Relaxed structures from a DFT study of these cases:
- a single Pt adatom on bare cubic TaN(100), distorted
- a 2-atom Pt cluster on bare cubic TaN(100), distorted
- a 3-atom Pt cluster on bare cubic TaN(100), distorted
- a 4-atom Pt cluster on bare cubic TaN(100), distorted
- a 5-atom Pt cluster on bare cubic TaN(100), distorted
- a 6-atom Pt cluster on bare cubic TaN(100), distorted

They can include metastable forms and reference structures, such as a clean host or a free molecule. Learned potentials proposed many of the starting structures, and made any amorphous part.

A slab (N48Pt3Ta48), relaxed in PBEsol with the first 32 atoms held:
99
Lattice="12.4087 0 0 0 12.4087 0 0 0 23.4" pbc="T T F"
N 0 0 2
N 3.102 0 2
N 6.204 0 2
N 9.307 0 2
Ta 1.551 1.551 2
Ta 4.653 1.551 2
Ta 7.755 1.551 2
Ta 10.858 1.551 2
N 0 3.102 2
N 3.102 3.102 2
N 6.204 3.102 2
N 9.307 3.102 2
Ta 1.551 4.653 2
Ta 4.653 4.653 2
Ta 7.755 4.653 2
Ta 10.858 4.653 2
N 0 6.204 2
N 3.102 6.204 2
N 6.204 6.204 2
N 9.307 6.204 2
Ta 1.551 7.755 2
Ta 4.653 7.755 2
Ta 7.755 7.755 2
Ta 10.858 7.755 2
N 0 9.306 2
N 3.102 9.306 2
N 6.204 9.306 2
N 9.307 9.306 2
Ta 1.551 10.858 2
Ta 4.653 10.858 2
Ta 7.755 10.858 2
Ta 10.858 10.858 2
Ta 0.153 0.003 4.141
Ta 6.366 0.006 4.134
N 4.655 1.379 4.118
N 10.865 1.391 4.112
N 1.55 1.722 4.12
N 7.748 1.718 4.109
N 1.541 4.484 4.11
N 7.739 4.495 4.111
N 4.684 4.827 4.097
N 10.855 4.821 4.103
Ta 0.176 6.203 4.104
Ta 2.952 6.187 4.127
Ta 6.375 6.216 4.142
N 4.652 7.591 4.089
N 10.858 7.597 4.128
N 7.761 7.938 4.115
Ta 12.247 9.315 4.063
N 1.545 10.699 4.126
N 7.752 10.692 4.119
N 4.656 11.029 4.117
N 10.862 11.029 4.144
Ta 3.212 3.121 4.213
Ta 6.059 3.098 4.168
Ta 9.417 3.104 4.188
Ta 12.276 3.114 4.154
Ta 9.188 6.223 4.197
N 1.55 7.893 4.179
Ta 3.187 9.298 4.232
Ta 6.061 9.317 4.162
Ta 9.449 9.314 4.246
Ta 2.968 12.4 4.21
Ta 9.188 12.402 4.187
N 0.07 9.226 6.098
Ta 1.634 1.545 6.21
Ta 4.598 1.574 6.208
Ta 7.81 1.589 6.205
Ta 10.777 1.643 6.207
Ta 4.621 4.571 6.191
Ta 7.813 4.621 6.202
Ta 10.752 4.582 6.195
N 12.31 6.16 6.197
Ta 4.67 7.838 6.183
Ta 7.823 7.788 6.208
Ta 4.583 10.82 6.21
Ta 7.808 10.836 6.212
N 12.403 0.112 6.337
N 3.242 6.226 6.316
Ta 10.845 7.832 6.323
Ta 10.823 10.816 6.348
Ta 1.541 10.882 6.312
N 12.402 3.124 6.426
Ta 1.579 4.702 6.358
N 6.241 6.215 6.388
N 6.214 12.405 6.393
N 9.325 0.007 6.516
N 6.203 3.083 6.478
N 9.311 6.21 6.527
N 6.213 9.338 6.495
N 3.094 3.11 6.603
Ta 1.587 7.666 6.568
N 3.067 9.272 6.577
N 9.28 9.322 6.649
N 3.125 12.407 6.584
N 9.261 3.096 6.706
Pt 12.297 10.623 8.45
Pt 1.575 6.024 8.598
Pt 0.051 8.101 8.58

A slab (N48Pt3Ta48), relaxed in PBEsol with the first 32 atoms held:
99
Lattice="12.4087 0 0 0 12.4087 0 0 0 23.4" pbc="T T F"
N 0 0 2
N 3.102 0 2
N 6.204 0 2
N 9.307 0 2
Ta 1.551 1.551 2
Ta 4.653 1.551 2
Ta 7.755 1.551 2
Ta 10.858 1.551 2
N 0 3.102 2
N 3.102 3.102 2
N 6.204 3.102 2
N 9.307 3.102 2
Ta 1.551 4.653 2
Ta 4.653 4.653 2
Ta 7.755 4.653 2
Ta 10.858 4.653 2
N 0 6.204 2
N 3.102 6.204 2
N 6.204 6.204 2
N 9.307 6.204 2
Ta 1.551 7.755 2
Ta 4.653 7.755 2
Ta 7.755 7.755 2
Ta 10.858 7.755 2
N 0 9.306 2
N 3.102 9.306 2
N 6.204 9.306 2
N 9.307 9.306 2
Ta 1.551 10.858 2
Ta 4.653 10.858 2
Ta 7.755 10.858 2
Ta 10.858 10.858 2
Ta 3.291 3.086 4.046
Ta 2.913 6.22 4.046
Ta 2.944 0.011 4.141
Ta 9.152 0.001 4.13
N 10.856 1.38 4.123
N 1.556 1.718 4.146
N 7.771 1.721 4.124
Ta 9.469 3.098 4.131
N 1.554 4.498 4.12
N 7.766 4.484 4.115
N 4.65 4.809 4.121
N 10.847 4.822 4.115
Ta 9.144 6.209 4.131
N 4.648 7.589 4.144
N 10.842 7.586 4.124
N 7.756 7.927 4.122
Ta 3.26 9.296 4.141
Ta 9.461 9.306 4.13
N 1.557 10.692 4.118
N 7.759 10.687 4.11
N 4.648 11.023 4.118
N 10.854 11.028 4.11
Ta 0.135 0.009 4.221
Ta 6.315 0.018 4.225
N 4.655 1.381 4.159
Ta 12.316 3.099 4.244
Ta 6.297 6.207 4.244
N 1.55 7.926 4.158
Ta 6.07 9.297 4.221
Ta 12.298 9.289 4.225
Ta 6.078 3.093 4.25
Ta 0.127 6.214 4.25
N 3.07 3.14 6.078
N 3.135 6.166 6.078
Ta 7.675 1.51 6.216
Ta 10.941 1.591 6.215
Ta 10.932 4.639 6.21
Ta 7.682 4.667 6.21
Ta 7.672 7.716 6.215
Ta 10.938 7.797 6.216
Ta 4.742 10.808 6.208
Ta 10.929 10.847 6.196
Ta 1.462 10.907 6.208
Ta 7.684 10.868 6.195
Ta 1.541 1.542 6.343
Ta 4.694 4.599 6.309
Ta 1.51 4.708 6.309
Ta 4.664 7.766 6.342
N 3.097 9.376 6.345
N 3.107 12.34 6.345
N 9.296 0 6.392
Ta 4.665 1.609 6.367
N 9.325 3.105 6.392
N 9.288 6.202 6.392
Ta 1.539 7.698 6.366
N 9.317 9.307 6.393
N 6.165 0.002 6.598
N 12.373 0.016 6.616
N 0.026 3.115 6.593
N 6.261 3.087 6.625
N 6.179 6.191 6.593
N 12.352 6.22 6.625
N 0.039 9.305 6.599
N 6.24 9.291 6.617
Pt 3.117 2.075 8.473
Pt 3.103 4.654 8.467
Pt 3.088 7.233 8.473

A slab (N48Pt3Ta48), relaxed in PBEsol with the first 32 atoms held:
99
Lattice="12.4087 0 0 0 12.4087 0 0 0 23.4" pbc="T T F"
N 0 0 2
N 3.102 0 2
N 6.204 0 2
N 9.307 0 2
Ta 1.551 1.551 2
Ta 4.653 1.551 2
Ta 7.755 1.551 2
Ta 10.858 1.551 2
N 0 3.102 2
N 3.102 3.102 2
N 6.204 3.102 2
N 9.307 3.102 2
Ta 1.551 4.653 2
Ta 4.653 4.653 2
Ta 7.755 4.653 2
Ta 10.858 4.653 2
N 0 6.204 2
N 3.102 6.204 2
N 6.204 6.204 2
N 9.307 6.204 2
Ta 1.551 7.755 2
Ta 4.653 7.755 2
Ta 7.755 7.755 2
Ta 10.858 7.755 2
N 0 9.306 2
N 3.102 9.306 2
N 6.204 9.306 2
N 9.307 9.306 2
Ta 1.551 10.858 2
Ta 4.653 10.858 2
Ta 7.755 10.858 2
Ta 10.858 10.858 2
Ta 0.166 0.007 4.135
N 4.663 1.394 4.131
N 10.868 1.368 4.111
N 1.542 1.726 4.112
Ta 6.061 3.108 4.134
Ta 12.239 3.095 4.136
N 1.528 4.483 4.112
N 7.758 4.481 4.123
N 4.651 4.825 4.122
N 10.881 4.823 4.112
Ta 0.169 6.211 4.137
Ta 6.348 6.198 4.134
N 10.866 7.58 4.111
N 1.54 7.939 4.11
N 7.747 7.912 4.131
Ta 6.037 9.319 4.073
Ta 12.242 9.3 4.135
N 1.531 10.682 4.107
N 10.877 11.033 4.107
Ta 6.372 12.396 4.072
Ta 2.984 0.002 4.197
Ta 9.177 0.002 4.233
N 7.74 1.71 4.174
Ta 3.211 3.106 4.212
Ta 9.424 3.092 4.198
Ta 2.985 6.214 4.198
Ta 9.198 6.2 4.211
N 4.669 7.596 4.173
Ta 3.231 9.304 4.233
Ta 9.425 9.304 4.196
N 7.746 10.692 4.181
N 4.663 11.023 4.181
N 6.123 0.103 6.157
Ta 1.628 1.575 6.201
Ta 10.817 1.551 6.198
Ta 4.569 1.665 6.237
Ta 4.569 4.608 6.206
Ta 10.793 4.649 6.199
Ta 1.616 4.66 6.199
Ta 7.841 4.699 6.207
Ta 7.841 7.641 6.237
Ta 10.78 7.729 6.201
Ta 1.591 7.753 6.198
N 6.287 9.203 6.157
Ta 1.602 10.861 6.193
Ta 10.807 10.857 6.193
Ta 7.873 1.467 6.316
Ta 4.537 7.838 6.316
Ta 4.482 10.821 6.31
Ta 7.926 10.895 6.309
N 0.034 0.006 6.401
N 6.209 3.125 6.365
N 12.398 3.106 6.408
N 0.011 6.2 6.41
N 6.2 6.181 6.366
N 12.374 9.3 6.399
N 3.109 0.017 6.535
N 9.3 9.289 6.533
N 9.421 0.009 6.642
N 9.29 3.083 6.567
N 3.12 6.224 6.568
N 2.987 9.298 6.639
N 3.042 3.14 6.676
N 9.366 6.166 6.679
Pt 6.047 9.506 8.132
Pt 6.358 12.208 8.133
Pt 6.199 10.857 10.195

A slab (N48Pt3Ta48, net moment 0.1 μB), relaxed in r2SCAN+rVV10 with the first 32 atoms held:
99
Lattice="12.4087 0 0 0 12.4087 0 0 0 23.4" pbc="T T F"
N 0 0 2
N 3.102 0 2
N 6.204 0 2
N 9.307 0 2
Ta 1.551 1.551 2
Ta 4.653 1.551 2
Ta 7.755 1.551 2
Ta 10.858 1.551 2
N 0 3.102 2
N 3.102 3.102 2
N 6.204 3.102 2
N 9.307 3.102 2
Ta 1.551 4.653 2
Ta 4.653 4.653 2
Ta 7.755 4.653 2
Ta 10.858 4.653 2
N 0 6.204 2
N 3.102 6.204 2
N 6.204 6.204 2
N 9.307 6.204 2
Ta 1.551 7.755 2
Ta 4.653 7.755 2
Ta 7.755 7.755 2
Ta 10.858 7.755 2
N 0 9.306 2
N 3.102 9.306 2
N 6.204 9.306 2
N 9.307 9.306 2
Ta 1.551 10.858 2
Ta 4.653 10.858 2
Ta 7.755 10.858 2
Ta 10.858 10.858 2
Ta 3.288 3.092 4.047
Ta 2.91 6.232 4.045
Ta 2.941 0.028 4.121
Ta 9.11 0.01 4.133
N 10.832 1.373 4.138
N 7.787 1.748 4.134
Ta 9.5 3.116 4.129
N 1.541 4.511 4.123
N 7.766 4.48 4.143
N 4.655 4.815 4.13
N 10.843 4.848 4.136
Ta 9.109 6.211 4.128
N 7.781 7.954 4.122
Ta 3.261 9.3 4.123
Ta 9.502 9.321 4.129
N 7.773 10.681 4.132
N 4.645 11.035 4.13
N 10.845 11.06 4.11
Ta 6.332 0.024 4.235
N 4.657 1.391 4.172
N 1.547 1.73 4.151
N 4.649 7.598 4.164
N 10.82 7.582 4.155
N 1.547 7.936 4.181
Ta 12.285 9.3 4.238
N 1.561 10.705 4.16
Ta 0.123 0.021 4.279
Ta 6.087 3.098 4.312
Ta 12.293 3.105 4.262
Ta 0.112 6.229 4.313
Ta 6.307 6.22 4.265
Ta 6.085 9.304 4.266
N 3.045 3.142 6.074
N 3.153 6.181 6.074
Ta 7.643 1.516 6.234
Ta 10.956 1.595 6.231
Ta 7.648 4.638 6.241
Ta 10.961 4.678 6.236
Ta 7.648 7.711 6.224
Ta 10.96 7.801 6.246
Ta 4.765 10.759 6.226
Ta 7.659 10.824 6.218
Ta 10.953 10.889 6.204
Ta 1.441 10.959 6.243
Ta 4.696 4.567 6.335
Ta 1.506 4.756 6.334
N 3.095 9.373 6.322
N 3.112 12.353 6.313
N 9.275 0.003 6.376
Ta 1.523 1.524 6.357
Ta 4.666 1.659 6.409
N 9.337 3.115 6.38
N 9.271 6.205 6.383
Ta 1.534 7.653 6.417
Ta 4.678 7.796 6.368
N 9.334 9.315 6.38
N 6.142 0.001 6.599
N 0.04 3.132 6.611
N 6.16 6.186 6.623
N 0.062 9.314 6.606
N 12.351 0.04 6.729
N 6.276 3.082 6.746
N 12.328 6.234 6.748
N 6.256 9.273 6.736
Pt 3.129 2.07 8.515
Pt 3.096 4.657 8.499
Pt 3.066 7.242 8.522

A slab (N48Pt3Ta48, net moment 0.1 μB), relaxed in RPBE with the first 32 atoms held:
99
Lattice="12.4087 0 0 0 12.4087 0 0 0 23.4" pbc="T T F"
N 0 0 2
N 3.102 0 2
N 6.204 0 2
N 9.307 0 2
Ta 1.551 1.551 2
Ta 4.653 1.551 2
Ta 7.755 1.551 2
Ta 10.858 1.551 2
N 0 3.102 2
N 3.102 3.102 2
N 6.204 3.102 2
N 9.307 3.102 2
Ta 1.551 4.653 2
Ta 4.653 4.653 2
Ta 7.755 4.653 2
Ta 10.858 4.653 2
N 0 6.204 2
N 3.102 6.204 2
N 6.204 6.204 2
N 9.307 6.204 2
Ta 1.551 7.755 2
Ta 4.653 7.755 2
Ta 7.755 7.755 2
Ta 10.858 7.755 2
N 0 9.306 2
N 3.102 9.306 2
N 6.204 9.306 2
N 9.307 9.306 2
Ta 1.551 10.858 2
Ta 4.653 10.858 2
Ta 7.755 10.858 2
Ta 10.858 10.858 2
Ta 3.249 3.087 4.091
Ta 2.955 6.218 4.091
Ta 2.972 0.014 4.173
N 4.658 1.405 4.218
N 10.842 1.385 4.169
N 1.55 1.697 4.203
N 7.773 1.72 4.178
Ta 9.47 3.104 4.176
N 1.544 4.52 4.177
N 7.757 4.486 4.176
N 4.66 4.785 4.177
N 10.855 4.818 4.176
Ta 9.143 6.2 4.176
N 4.654 7.608 4.204
N 10.84 7.584 4.178
N 1.546 7.899 4.218
N 7.77 7.919 4.169
Ta 3.231 9.29 4.173
Ta 9.472 9.306 4.179
N 1.55 10.712 4.179
N 7.762 10.687 4.161
N 4.654 11 4.178
N 10.851 11.026 4.16
Ta 9.142 12.407 4.178
Ta 0.103 0.016 4.323
Ta 6.317 0.017 4.277
Ta 12.315 3.095 4.314
Ta 6.297 6.21 4.315
Ta 6.101 9.289 4.323
Ta 12.296 9.287 4.275
Ta 6.098 3.089 4.378
Ta 0.106 6.216 4.378
N 3.053 3.122 6.162
N 3.15 6.182 6.162
Ta 7.662 1.536 6.329
Ta 10.953 1.555 6.324
Ta 7.663 4.636 6.328
Ta 10.95 4.669 6.328
Ta 7.66 7.747 6.324
Ta 10.95 7.767 6.329
Ta 4.755 10.774 6.319
Ta 7.67 10.817 6.302
Ta 1.448 10.939 6.319
Ta 10.943 10.898 6.302
Ta 4.69 4.58 6.441
Ta 1.513 4.725 6.441
N 3.083 9.366 6.408
N 3.121 12.346 6.409
Ta 1.525 1.513 6.475
Ta 4.66 1.634 6.519
N 9.333 3.104 6.478
N 9.279 6.2 6.48
Ta 1.543 7.67 6.52
Ta 4.678 7.79 6.476
N 9.331 9.307 6.482
N 9.281 12.406 6.484
N 0.022 3.113 6.729
N 6.182 6.191 6.732
N 0.037 9.307 6.714
N 6.166 12.406 6.717
N 12.368 0.014 6.878
N 6.266 3.087 6.852
N 12.346 6.217 6.854
N 6.245 9.29 6.875
Pt 3.14 2.028 8.686
Pt 3.103 4.65 8.651
Pt 3.064 7.274 8.686

A slab (N48Pt3Ta48, net moment 0.1 μB), relaxed in r2SCAN+rVV10 with the first 32 atoms held:
99
Lattice="12.4087 0 0 0 12.4087 0 0 0 23.4" pbc="T T F"
N 0 0 2
N 3.102 0 2
N 6.204 0 2
N 9.307 0 2
Ta 1.551 1.551 2
Ta 4.653 1.551 2
Ta 7.755 1.551 2
Ta 10.858 1.551 2
N 0 3.102 2
N 3.102 3.102 2
N 6.204 3.102 2
N 9.307 3.102 2
Ta 1.551 4.653 2
Ta 4.653 4.653 2
Ta 7.755 4.653 2
Ta 10.858 4.653 2
N 0 6.204 2
N 3.102 6.204 2
N 6.204 6.204 2
N 9.307 6.204 2
Ta 1.551 7.755 2
Ta 4.653 7.755 2
Ta 7.755 7.755 2
Ta 10.858 7.755 2
N 0 9.306 2
N 3.102 9.306 2
N 6.204 9.306 2
N 9.307 9.306 2
Ta 1.551 10.858 2
Ta 4.653 10.858 2
Ta 7.755 10.858 2
Ta 10.858 10.858 2
Ta 0.196 0.023 4.13
N 4.655 1.401 4.137
N 10.87 1.369 4.137
N 1.53 1.756 4.108
Ta 6.042 3.117 4.119
Ta 12.215 3.11 4.128
N 1.509 4.486 4.132
N 4.659 4.845 4.144
N 10.898 4.854 4.113
Ta 0.202 6.229 4.131
Ta 6.36 6.21 4.124
N 10.878 7.577 4.137
N 7.75 7.932 4.125
N 1.541 7.968 4.107
Ta 6.023 9.331 4.076
Ta 12.221 9.312 4.126
N 1.522 10.681 4.133
N 10.886 11.062 4.108
Ta 6.386 12.404 4.077
Ta 2.97 0.012 4.21
N 7.736 1.728 4.189
Ta 3.202 3.123 4.243
Ta 9.426 3.102 4.226
N 7.748 4.486 4.165
Ta 2.983 6.226 4.219
Ta 9.198 6.205 4.249
N 4.677 7.602 4.231
Ta 9.434 9.316 4.219
N 7.743 10.697 4.224
N 4.657 11.043 4.178
Ta 9.17 0.012 4.28
Ta 3.234 9.314 4.282
N 6.087 0.105 6.162
Ta 1.655 1.594 6.208
Ta 10.81 1.566 6.22
Ta 1.637 4.646 6.221
Ta 4.538 4.592 6.234
Ta 10.767 4.608 6.206
Ta 7.852 4.694 6.237
Ta 7.851 7.619 6.233
Ta 1.603 7.741 6.201
Ta 10.763 7.737 6.223
N 6.296 9.199 6.175
Ta 10.784 10.808 6.199
Ta 1.621 10.863 6.215
Ta 4.552 1.688 6.251
Ta 4.479 10.814 6.32
Ta 7.931 10.881 6.345
N 0.04 0.011 6.369
Ta 7.882 1.432 6.354
N 6.194 3.133 6.356
N 12.398 3.109 6.41
N 0.011 6.199 6.382
N 6.215 6.176 6.361
Ta 4.523 7.885 6.367
N 12.373 9.294 6.394
N 3.119 0.022 6.569
N 9.26 3.061 6.629
N 3.14 6.237 6.609
N 9.279 9.275 6.601
N 9.388 6.158 6.735
N 2.958 9.297 6.721
N 9.462 12.405 6.682
N 3.036 3.144 6.803
Pt 6.021 9.559 8.164
Pt 6.437 12.256 8.153
Pt 6.265 10.914 10.224

A slab (N48Pt3Ta48), relaxed in RPBE with the first 32 atoms held:
99
Lattice="12.4087 0 0 0 12.4087 0 0 0 23.4" pbc="T T F"
N 0 0 2
N 3.102 0 2
N 6.204 0 2
N 9.307 0 2
Ta 1.551 1.551 2
Ta 4.653 1.551 2
Ta 7.755 1.551 2
Ta 10.858 1.551 2
N 0 3.102 2
N 3.102 3.102 2
N 6.204 3.102 2
N 9.307 3.102 2
Ta 1.551 4.653 2
Ta 4.653 4.653 2
Ta 7.755 4.653 2
Ta 10.858 4.653 2
N 0 6.204 2
N 3.102 6.204 2
N 6.204 6.204 2
N 9.307 6.204 2
Ta 1.551 7.755 2
Ta 4.653 7.755 2
Ta 7.755 7.755 2
Ta 10.858 7.755 2
N 0 9.306 2
N 3.102 9.306 2
N 6.204 9.306 2
N 9.307 9.306 2
Ta 1.551 10.858 2
Ta 4.653 10.858 2
Ta 7.755 10.858 2
Ta 10.858 10.858 2
Ta 6.34 0.001 4.112
N 1.516 4.486 4.148
N 10.89 4.822 4.148
N 10.883 7.59 4.148
Ta 6.067 9.304 4.112
N 4.659 1.4 4.202
N 10.869 1.369 4.158
N 1.522 1.712 4.151
N 7.744 1.698 4.25
Ta 6.081 3.097 4.177
Ta 12.229 3.096 4.193
N 7.751 4.501 4.182
N 4.656 4.804 4.182
Ta 0.182 6.211 4.194
Ta 6.323 6.21 4.178
N 1.537 7.937 4.158
N 7.751 7.903 4.202
Ta 12.237 9.307 4.189
N 1.536 10.68 4.153
N 7.743 10.711 4.249
N 4.666 11.002 4.244
N 10.869 11.034 4.151
Ta 0.172 12.406 4.189
Ta 9.188 0.007 4.326
Ta 3.184 3.1 4.263
Ta 9.422 3.096 4.257
Ta 2.985 6.211 4.251
Ta 9.222 6.205 4.266
N 4.664 7.607 4.254
Ta 3.217 9.298 4.319
Ta 9.421 9.306 4.256
Ta 2.987 12.407 4.251
N 6.126 0.071 6.266
Ta 10.802 1.531 6.303
Ta 1.666 1.638 6.311
Ta 1.647 4.591 6.308
Ta 4.54 4.563 6.325
Ta 7.864 4.74 6.323
Ta 10.762 4.705 6.306
Ta 10.745 7.679 6.309
Ta 1.606 7.783 6.305
N 6.273 9.232 6.264
Ta 1.622 10.823 6.296
Ta 10.791 10.88 6.294
Ta 7.869 1.452 6.449
Ta 4.544 1.676 6.368
N 6.21 3.124 6.446
N 6.194 6.18 6.447
Ta 7.856 7.633 6.368
Ta 4.507 10.78 6.428
Ta 7.901 10.928 6.431
N 0.047 0.008 6.471
N 12.385 3.111 6.495
N 0.022 6.194 6.485
Ta 4.537 7.857 6.452
N 12.36 9.296 6.486
N 3.103 0.004 6.635
N 9.301 9.3 6.643
N 9.282 3.086 6.684
N 3.118 6.218 6.675
N 9.428 0.01 6.866
N 2.982 9.293 6.893
N 3.06 3.134 7.026
N 9.351 6.173 7.004
Pt 6.098 9.473 8.314
Pt 6.334 12.244 8.313
Pt 6.234 10.856 10.411

A slab (N48Pt4Ta48), relaxed in PBEsol with the first 32 atoms held:
100
Lattice="12.4087 0 0 0 12.4087 0 0 0 23.4" pbc="T T F"
N 0 0 2
N 3.102 0 2
N 6.204 0 2
N 9.307 0 2
Ta 1.551 1.551 2
Ta 4.653 1.551 2
Ta 7.755 1.551 2
Ta 10.858 1.551 2
N 0 3.102 2
N 3.102 3.102 2
N 6.204 3.102 2
N 9.307 3.102 2
Ta 1.551 4.653 2
Ta 4.653 4.653 2
Ta 7.755 4.653 2
Ta 10.858 4.653 2
N 0 6.204 2
N 3.102 6.204 2
N 6.204 6.204 2
N 9.307 6.204 2
Ta 1.551 7.755 2
Ta 4.653 7.755 2
Ta 7.755 7.755 2
Ta 10.858 7.755 2
N 0 9.306 2
N 3.102 9.306 2
N 6.204 9.306 2
N 9.307 9.306 2
Ta 1.551 10.858 2
Ta 4.653 10.858 2
Ta 7.755 10.858 2
Ta 10.858 10.858 2
Ta 6.329 0.014 4.146
Ta 9.104 0.003 4.086
N 4.634 1.389 4.112
N 10.824 1.388 4.116
N 1.559 1.713 4.122
N 7.775 1.73 4.108
Ta 3.239 3.111 4.147
N 1.553 4.492 4.124
N 7.772 4.476 4.113
N 4.667 4.809 4.12
N 10.848 4.823 4.105
Ta 2.981 6.199 4.141
N 4.665 7.593 4.117
N 10.844 7.585 4.119
N 1.562 7.918 4.117
N 7.771 7.927 4.127
Ta 9.486 9.31 4.113
N 1.552 10.69 4.114
N 7.765 10.689 4.128
N 4.65 11.023 4.098
N 10.828 11.024 4.12
Ta 0.073 0.009 4.185
Ta 6.101 3.084 4.213
Ta 9.484 3.1 4.158
Ta 12.279 3.087 4.189
Ta 0.113 6.208 4.207
Ta 6.343 6.204 4.201
Ta 9.149 6.203 4.153
Ta 3.241 9.298 4.15
Ta 6.099 9.318 4.212
Ta 12.273 9.314 4.177
Ta 2.956 12.404 4.153
N 9.3 0.032 6.163
Ta 1.499 1.49 6.224
Ta 4.686 1.63 6.21
Ta 4.701 4.617 6.211
Ta 1.49 4.7 6.216
Ta 7.67 4.684 6.206
Ta 10.928 4.665 6.198
Ta 1.493 7.692 6.206
Ta 7.671 7.707 6.228
Ta 10.948 7.71 6.223
Ta 4.692 7.785 6.207
Ta 4.654 10.779 6.197
Ta 1.498 10.923 6.213
Ta 10.951 1.498 6.302
Ta 7.715 1.573 6.28
N 9.311 9.195 6.278
Ta 7.665 10.872 6.301
Ta 10.986 10.937 6.309
N 3.108 0.005 6.426
N 3.077 3.117 6.417
N 9.325 3.081 6.381
N 3.105 6.196 6.435
N 9.285 6.192 6.426
N 3.068 9.285 6.421
N 0.033 3.11 6.543
N 0.036 9.293 6.495
N 6.064 12.406 6.488
N 6.215 3.126 6.601
N 6.149 6.191 6.595
N 6.196 9.286 6.561
N 0.002 6.183 6.659
N 0.109 0.017 6.904
Pt 9.32 9.985 8.19
Pt 7.169 0.038 8.344
Pt 11.127 12.369 8.489
Pt 9.069 11.861 9.849

A slab (N48Pt4Ta48), relaxed in PBEsol with the first 32 atoms held:
100
Lattice="12.4087 0 0 0 12.4087 0 0 0 23.4" pbc="T T F"
N 0 0 2
N 3.102 0 2
N 6.204 0 2
N 9.307 0 2
Ta 1.551 1.551 2
Ta 4.653 1.551 2
Ta 7.755 1.551 2
Ta 10.858 1.551 2
N 0 3.102 2
N 3.102 3.102 2
N 6.204 3.102 2
N 9.307 3.102 2
Ta 1.551 4.653 2
Ta 4.653 4.653 2
Ta 7.755 4.653 2
Ta 10.858 4.653 2
N 0 6.204 2
N 3.102 6.204 2
N 6.204 6.204 2
N 9.307 6.204 2
Ta 1.551 7.755 2
Ta 4.653 7.755 2
Ta 7.755 7.755 2
Ta 10.858 7.755 2
N 0 9.306 2
N 3.102 9.306 2
N 6.204 9.306 2
N 9.307 9.306 2
Ta 1.551 10.858 2
Ta 4.653 10.858 2
Ta 7.755 10.858 2
Ta 10.858 10.858 2
N 4.608 1.394 4.101
N 10.828 1.385 4.122
N 1.568 1.73 4.107
N 7.761 1.709 4.13
Ta 3.261 3.132 4.139
Ta 9.472 3.098 4.118
N 1.559 4.489 4.118
N 7.763 4.479 4.132
N 4.679 4.823 4.11
N 10.845 4.815 4.123
N 4.673 7.588 4.112
N 10.852 7.591 4.106
N 1.555 7.913 4.124
N 7.767 7.939 4.119
Ta 3.255 9.275 4.135
N 1.565 10.677 4.112
N 7.766 10.693 4.121
N 4.603 11.009 4.102
N 10.825 11.017 4.118
Ta 9.108 12.405 4.076
Ta 6.083 3.078 4.192
Ta 12.277 3.095 4.175
Ta 0.108 6.199 4.202
Ta 2.982 6.204 4.153
Ta 6.342 6.206 4.206
Ta 9.169 6.207 4.158
Ta 6.091 9.332 4.189
Ta 9.475 9.307 4.157
Ta 12.281 9.318 4.186
Ta 0.075 12.397 4.18
Ta 2.945 12.407 4.169
Ta 6.284 12.395 4.181
Ta 1.507 1.478 6.206
Ta 4.692 1.489 6.212
Ta 1.485 4.723 6.209
Ta 4.706 4.678 6.199
Ta 7.677 4.748 6.231
Ta 10.944 4.698 6.231
Ta 1.48 7.687 6.219
Ta 7.679 7.696 6.21
Ta 10.934 7.721 6.201
Ta 4.707 7.751 6.2
Ta 1.507 10.912 6.213
Ta 4.692 10.907 6.215
N 9.308 12.378 6.162
Ta 7.637 1.477 6.316
Ta 10.986 1.478 6.302
N 9.292 3.209 6.273
N 9.318 9.331 6.348
Ta 10.937 10.893 6.296
Ta 7.649 10.955 6.326
N 3.115 3.099 6.357
N 3.109 9.303 6.364
N 0.049 3.11 6.485
N 6.194 3.113 6.494
N 3.099 6.21 6.459
N 9.301 6.219 6.454
N 0.039 9.292 6.527
N 6.212 9.31 6.53
N 3.089 12.401 6.478
N 0.002 6.213 6.714
N 6.156 6.227 6.659
N 0.105 12.382 6.851
N 6.062 12.393 6.919
Pt 9.339 2.435 8.184
Pt 11.214 0.033 8.481
Pt 7.413 0.066 8.516
Pt 9.332 0.681 10.002
